Relaxed structures: Fm-3m CaF2(110) on P-43m Cu3TaSe4(110)

2 cells of CaF2(110) on 1 of Cu3TaSe4(110), with [001] along [001]; the film is strained by +3.5% and +3.5% in the plane and −3.2% along its normal. The learned potential PET-MAD placed the film on the substrate, for up to three pairs of terminations. DFT then relaxed up to 6 Å on each side of the interface, with the rest of the substrate held and the rest of the film rigid, and the same atoms of each slab alone.

The interface (20 Ca, 15 Cu, 40 F, 20 Se and 5 Ta atoms), relaxed in r2SCAN+rVV10:
100
Lattice="5.6194 0 0 0 7.947 0 0 0 51.84" pbc="T T F"
Se 4.286 4.203 6.763
Cu 3.056 6.09 7.26
Se 1.407 2.013 8.712
Ta 2.814 3.965 8.728
Cu 0.009 3.996 8.781
Se 1.389 6.023 8.875
Cu 2.747 1.962 10.732
Se 4.204 3.929 10.744
Se 4.221 0.001 10.753
Cu 2.856 5.931 10.801
Cu 0 0 12.748
Ta 2.81 0 12.748
Se 1.397 1.998 12.748
Se 1.397 5.949 12.748
Se 4.222 0 14.745
Cu 2.81 1.987 14.735
Se 4.222 3.973 14.724
Cu 2.81 5.96 14.735
Se 1.397 1.976 16.721
Cu 0 3.973 16.721
Ta 2.81 3.973 16.721
Se 1.397 5.971 16.721
Se 4.222 0 18.697
Cu 2.81 1.987 18.708
Se 4.222 3.973 18.719
Cu 2.81 5.96 18.708
Cu 0 0 20.695
Ta 2.81 0 20.695
Se 1.397 1.998 20.695
Se 1.397 5.949 20.695
Se 4.218 3.96 22.641
Se 4.225 0.006 22.69
Cu 2.779 1.974 22.697
Cu 2.834 5.956 22.669
Cu 0.037 3.999 24.605
Se 1.413 2.005 24.715
Ta 2.822 3.97 24.65
Se 1.434 6.033 24.669
Cu 2.997 5.94 26.413
Se 4.247 3.984 26.595
F 3.291 6.954 27.991
F 0.021 1.995 28.36
Ca 1.239 3.885 28.393
Ca 1.405 0.21 28.466
F 2.616 2.105 28.515
F 0.532 6.054 28.492
F 2.729 4.35 30.013
Ca 4.187 2.087 30.132
Ca 4.271 6.151 30.081
F 5.561 0.147 30.228
F 5.484 4.063 30.185
F 2.801 0.105 30.278
F 0.027 2.14 32.035
F 2.783 2.218 31.981
Ca 1.405 4.169 32.011
F 0.037 6.112 32.005
F 2.823 6.1 32.038
Ca 1.392 0.155 32.061
F 2.827 0.17 33.878
F 5.592 0.171 33.878
Ca 4.21 2.158 33.878
F 2.827 4.144 33.878
F 5.592 4.145 33.878
Ca 4.21 6.131 33.878
Ca 1.4 0.171 35.736
F 0.017 2.157 35.736
F 2.783 2.158 35.736
Ca 1.4 4.145 35.736
F 0.017 6.131 35.736
F 2.783 6.131 35.736
F 2.827 0.17 37.595
F 5.592 0.171 37.594
Ca 4.21 2.158 37.594
F 2.827 4.144 37.595
F 5.592 4.145 37.594
Ca 4.21 6.131 37.594
Ca 1.4 0.171 39.453
F 0.017 2.157 39.453
F 2.783 2.158 39.452
Ca 1.4 4.145 39.453
F 0.017 6.131 39.453
F 2.783 6.131 39.452
F 2.826 0.169 41.322
F 5.598 0.169 41.322
Ca 4.21 2.158 41.278
F 2.826 4.143 41.322
F 5.598 4.142 41.322
Ca 4.21 6.132 41.278
F 0.024 2.155 43.143
F 2.771 2.156 43.144
F 0.024 6.129 43.143
F 2.771 6.129 43.144
Ca 1.399 0.168 43.264
Ca 1.399 4.142 43.264
Ca 4.209 2.153 44.854
Ca 4.209 6.127 44.854
F 2.915 0.167 45.043
F 5.503 0.168 45.039
F 2.915 4.141 45.043
F 5.503 4.141 45.039

The strained slab of Fm-3m CaF2(110) alone (20 Ca and 40 F atoms), relaxed in r2SCAN+rVV10:
60
Lattice="5.6194 0 0 0 7.947 0 0 0 30.24" pbc="T T F"
F 0.104 2.168 6.762
F 2.694 2.169 6.762
F 0.104 6.142 6.762
F 2.694 6.142 6.762
Ca 1.399 0.181 6.925
Ca 1.399 4.155 6.925
Ca 4.209 2.169 8.527
Ca 4.209 6.142 8.527
F 2.834 0.182 8.638
F 5.583 0.182 8.638
F 2.834 4.156 8.638
F 5.583 4.155 8.638
Ca 1.399 0.183 10.503
F 0.015 2.17 10.465
F 2.783 2.169 10.465
Ca 1.399 4.156 10.503
F 0.015 6.143 10.465
F 2.783 6.143 10.465
F 2.826 0.183 12.332
F 5.591 0.184 12.331
Ca 4.209 2.17 12.332
F 2.826 4.156 12.332
F 5.591 4.157 12.331
Ca 4.209 6.144 12.332
Ca 1.399 0.184 14.19
F 0.016 2.17 14.19
F 2.781 2.17 14.189
Ca 1.399 4.157 14.19
F 0.016 6.143 14.19
F 2.781 6.144 14.189
F 2.826 0.183 16.048
F 5.591 0.184 16.048
Ca 4.209 2.17 16.048
F 2.826 4.156 16.048
F 5.591 4.157 16.048
Ca 4.209 6.144 16.048
Ca 1.399 0.184 17.906
F 0.016 2.17 17.906
F 2.781 2.17 17.906
Ca 1.399 4.157 17.906
F 0.016 6.143 17.906
F 2.781 6.144 17.906
Ca 4.209 2.171 19.732
Ca 4.209 6.144 19.732
F 2.825 0.181 19.776
F 5.596 0.181 19.776
F 2.825 4.155 19.776
F 5.596 4.155 19.776
F 0.023 2.168 21.596
F 2.769 2.168 21.597
F 0.023 6.141 21.596
F 2.769 6.142 21.597
Ca 1.398 0.181 21.717
Ca 1.398 4.154 21.717
Ca 4.207 2.166 23.307
Ca 4.207 6.139 23.307
F 2.914 0.18 23.496
F 5.502 0.18 23.492
F 2.914 4.153 23.496
F 5.502 4.154 23.492
